Relaxed point defects in SiC (P63mc)

Each is one defect in a periodic cell, named by the atoms that it adds and removes. Nearby atoms may have rearranged, and its site needn't be the most stable one. Unless it was free, the lattice is the bulk crystal's, which may come from another functional.

Ga in place of one Si atom (C54GaSi53, charge -1), relaxed in r2SCAN:
108
Lattice="9.2355 0 0 4.6177 7.9982 0 0 0 15.1058" pbc="T T T"
Si 4.613 2.662 -0.001
Si 7.707 2.666 0.007
Si 10.753 2.668 0.008
Si 6.163 5.339 0.008
Si 9.23 5.327 0.005
Si 12.298 5.34 0.008
Si 7.689 7.977 0.008
Si 10.774 7.979 0.008
C 3.073 1.774 0.622
C 6.157 1.774 0.623
C 4.615 4.444 0.623
C 7.691 4.439 0.626
C 10.775 4.44 0.626
C 9.233 7.111 0.626
C 9.229 1.87 0.661
C 6.234 7.057 0.661
C 12.235 7.063 0.663
Si 3.077 1.777 2.507
Si 6.161 1.777 2.507
Si 9.237 1.792 2.505
Si 4.619 4.448 2.507
Si 7.701 4.447 2.512
Si 10.772 4.447 2.513
Si 6.169 7.104 2.504
Si 9.237 7.107 2.513
Si 12.306 7.105 2.504
C 1.543 0.892 3.14
C 4.621 0.893 3.14
C 7.701 0.893 3.14
C 3.083 3.558 3.14
C 6.161 3.558 3.14
C 4.622 6.225 3.14
C 9.239 3.565 3.16
C 7.706 6.221 3.16
C 10.773 6.221 3.158
Si 1.547 0.895 5.021
Si 4.625 0.895 5.025
Si 7.703 0.895 5.021
Si 3.085 3.562 5.025
Si 6.165 3.562 5.025
Si 9.243 3.567 5.032
Si 4.625 6.227 5.022
Si 7.708 6.225 5.032
Si 10.778 6.225 5.031
C 0.01 0.009 5.654
C 3.089 0.009 5.656
C 6.167 0.01 5.656
C 1.55 2.675 5.656
C 4.628 2.675 5.655
C 7.706 2.675 5.655
C 3.089 5.341 5.656
C 6.167 5.341 5.656
C 9.246 5.342 5.667
Si 0.007 0.006 7.545
Si 3.085 0.005 7.548
Si 6.163 0.006 7.548
Si 1.545 2.672 7.547
Si 4.624 2.672 7.549
Si 7.702 2.672 7.547
Si 3.085 5.338 7.548
Si 6.163 5.338 7.547
Si 9.242 5.338 7.547
C 1.544 0.893 8.176
C 4.622 0.893 8.181
C 7.7 0.893 8.177
C 3.082 3.558 8.181
C 6.161 3.558 8.182
C 9.239 3.562 8.176
C 4.622 6.224 8.177
C 7.703 6.223 8.176
C 10.776 6.223 8.177
Si 1.538 0.888 10.067
Si 4.618 0.888 10.073
Si 7.698 0.888 10.067
Si 3.078 3.556 10.073
Si 6.157 3.555 10.073
Si 9.236 3.556 10.064
Si 4.618 6.223 10.068
Si 7.698 6.22 10.064
Si 10.774 6.22 10.065
C 3.075 1.775 10.696
C 6.155 1.775 10.696
C 9.233 1.786 10.676
C 4.615 4.443 10.696
C 7.695 4.442 10.692
C 10.771 4.442 10.693
C 6.164 7.102 10.676
C 9.233 7.106 10.693
C 12.303 7.103 10.678
Si 3.07 1.771 12.593
Si 6.155 1.771 12.593
Si 9.23 1.762 12.572
Si 4.613 4.444 12.594
Si 7.69 4.438 12.59
Si 10.771 4.439 12.59
Si 6.142 7.11 12.572
Si 9.23 7.106 12.59
Si 12.318 7.111 12.574
C 13.845 7.991 13.095
C 4.609 2.659 13.207
C 7.692 2.658 13.207
C 10.763 2.659 13.209
C 6.15 5.328 13.208
C 9.227 5.325 13.209
C 12.305 5.328 13.209
C 7.686 7.988 13.209
C 10.768 7.989 13.209
Ga 13.851 7.996 15.098

Ga in place of one Si atom (C54GaSi53, charge +1), relaxed in r2SCAN:
108
Lattice="9.2355 0 0 4.6177 7.9982 0 0 0 15.1058" pbc="T T T"
Si 7.708 2.678 0.002
Si 6.171 5.332 0
C 3.07 1.773 0.635
C 6.153 1.777 0.636
C 4.615 4.438 0.636
C 7.691 4.439 0.64
C 10.762 4.435 0.642
C 9.223 7.1 0.644
C 9.215 1.863 0.683
C 6.225 7.041 0.687
C 12.2 7.038 0.694
Si 3.081 1.78 2.526
Si 6.163 1.783 2.526
Si 9.243 1.795 2.534
Si 4.624 4.447 2.526
Si 10.779 4.446 2.534
Si 7.708 4.451 2.53
Si 6.174 7.111 2.539
Si 9.239 7.116 2.537
Si 12.316 7.113 2.546
C 1.545 0.893 3.154
C 4.623 0.895 3.15
C 7.699 0.895 3.155
C 3.085 3.558 3.151
C 6.165 3.56 3.151
C 9.241 3.566 3.175
C 4.623 6.22 3.157
C 7.71 6.219 3.175
C 10.768 6.218 3.171
Si 1.549 0.896 5.045
Si 4.627 0.897 5.044
Si 7.707 0.897 5.048
Si 3.088 3.562 5.045
Si 6.169 3.563 5.045
Si 4.629 6.229 5.05
Si 9.246 3.568 5.056
Si 7.711 6.227 5.057
Si 10.783 6.228 5.058
C 0.012 0.01 5.665
C 3.091 0.01 5.666
C 6.168 0.011 5.666
C 1.552 2.675 5.666
C 4.63 2.676 5.663
C 7.707 2.676 5.667
C 3.091 5.34 5.666
C 6.169 5.341 5.667
C 9.249 5.342 5.676
Si 0.007 0.006 7.558
Si 3.086 0.006 7.558
Si 6.164 0.006 7.559
Si 1.547 2.671 7.558
Si 4.626 2.672 7.558
Si 7.703 2.672 7.56
Si 3.086 5.337 7.559
Si 6.165 5.337 7.56
Si 9.244 5.338 7.56
C 1.544 0.892 8.184
C 4.622 0.893 8.186
C 7.7 0.892 8.184
C 3.083 3.557 8.187
C 6.161 3.557 8.189
C 9.24 3.56 8.183
C 4.622 6.223 8.184
C 7.703 6.222 8.182
C 10.778 6.223 8.183
Si 1.537 0.886 10.067
Si 4.615 0.887 10.07
Si 7.695 0.888 10.066
Si 3.077 3.552 10.071
Si 6.157 3.554 10.072
Si 9.233 3.555 10.063
Si 4.618 6.218 10.066
Si 7.696 6.218 10.062
Si 10.771 6.218 10.063
C 3.074 1.774 10.699
C 6.153 1.774 10.7
C 9.232 1.784 10.684
C 4.614 4.44 10.701
C 7.695 4.442 10.699
C 10.771 4.441 10.698
C 6.162 7.101 10.685
C 9.232 7.106 10.698
C 12.304 7.102 10.686
Si 3.062 1.766 12.579
Si 6.146 1.771 12.58
Si 9.215 1.763 12.561
Si 4.608 4.432 12.582
Si 7.683 4.432 12.58
Si 10.759 4.432 12.578
Si 6.136 7.093 12.562
Si 9.221 7.096 12.577
Si 12.304 7.098 12.56
C 13.842 7.99 13.119
C 4.603 2.655 13.215
C 7.685 2.658 13.217
C 10.759 2.655 13.215
C 6.147 5.323 13.216
C 9.224 5.323 13.215
C 12.303 5.323 13.213
C 7.681 7.987 13.214
C 10.764 7.99 13.213
Ga 0.023 0.021 15.081
Si 3.069 0.006 15.096
Si 6.156 0.015 15.092
Si 4.616 2.665 15.101
Si 10.768 2.661 15.101
Si 3.085 5.322 15.094
Si 9.231 5.328 15.101

Ga in place of one Si atom (C54GaSi53, atomic moments summing to 0.6 μB), relaxed in r2SCAN:
108
Lattice="9.2355 0 0 4.6177 7.9982 0 0 0 15.1058" pbc="T T T"
C 3.072 1.775 0.625
C 6.155 1.779 0.627
C 4.618 4.44 0.627
C 7.694 4.441 0.63
C 10.769 4.439 0.632
C 9.23 7.104 0.634
C 9.22 1.869 0.67
C 6.229 7.045 0.673
C 12.207 7.043 0.68
Si 3.078 1.778 2.516
Si 6.161 1.78 2.516
Si 9.239 1.793 2.52
Si 4.621 4.446 2.516
Si 7.705 4.449 2.52
Si 10.775 4.446 2.524
Si 6.171 7.106 2.524
Si 9.237 7.111 2.527
Si 12.311 7.109 2.534
C 1.543 0.892 3.143
C 4.622 0.894 3.141
C 7.7 0.895 3.145
C 3.084 3.558 3.141
C 6.164 3.56 3.141
C 4.624 6.222 3.146
C 9.241 3.566 3.163
C 7.708 6.221 3.164
C 10.771 6.22 3.162
Si 1.547 0.896 5.03
Si 4.625 0.896 5.032
Si 7.704 0.896 5.033
Si 3.086 3.561 5.032
Si 6.166 3.562 5.031
Si 9.243 3.567 5.041
Si 4.626 6.227 5.035
Si 7.709 6.225 5.043
Si 10.779 6.226 5.045
C 0.011 0.009 5.654
C 3.09 0.01 5.656
C 6.167 0.01 5.657
C 1.55 2.676 5.656
C 4.629 2.676 5.654
C 7.706 2.676 5.657
C 3.089 5.34 5.657
C 6.168 5.34 5.657
C 9.247 5.341 5.669
Si 0.007 0.006 7.547
Si 3.085 0.006 7.549
Si 6.163 0.006 7.55
Si 1.546 2.672 7.548
Si 4.624 2.672 7.549
Si 7.703 2.672 7.549
Si 3.085 5.337 7.55
Si 6.164 5.337 7.549
Si 9.243 5.338 7.551
C 1.544 0.893 8.175
C 4.621 0.893 8.179
C 7.7 0.893 8.176
C 3.083 3.558 8.18
C 6.161 3.558 8.18
C 9.24 3.561 8.176
C 4.622 6.224 8.176
C 7.702 6.223 8.175
C 10.777 6.223 8.177
Si 1.538 0.888 10.062
Si 4.617 0.888 10.067
Si 7.696 0.889 10.062
Si 3.078 3.555 10.068
Si 6.157 3.555 10.067
Si 9.234 3.557 10.06
Si 4.618 6.22 10.062
Si 7.697 6.219 10.059
Si 10.772 6.219 10.06
C 3.075 1.775 10.691
C 6.154 1.775 10.693
C 9.232 1.785 10.675
C 4.615 4.442 10.693
C 7.694 4.442 10.691
C 10.771 4.442 10.691
C 6.162 7.102 10.676
C 9.232 7.107 10.691
C 12.303 7.102 10.676
Si 3.068 1.771 12.58
Si 6.153 1.775 12.581
Si 9.224 1.766 12.56
Si 4.614 4.439 12.582
Si 7.689 4.438 12.58
Si 10.766 4.437 12.579
Si 6.141 7.102 12.561
Si 9.228 7.102 12.579
Si 12.311 7.105 12.559
C 13.843 7.991 13.104
C 4.607 2.658 13.205
C 7.69 2.66 13.207
C 10.762 2.657 13.206
C 6.15 5.326 13.207
C 9.227 5.325 13.208
C 12.306 5.326 13.205
C 7.684 7.989 13.205
C 10.768 7.992 13.204
Ga 0.02 0.018 15.078
Si 6.153 0.011 15.091
Si 4.614 2.663 15.097
Si 7.705 2.676 15.104
Si 10.764 2.664 15.099
Si 3.08 5.32 15.094
Si 6.169 5.329 15.103
Si 9.231 5.327 15.1
Si 7.688 7.997 15.095
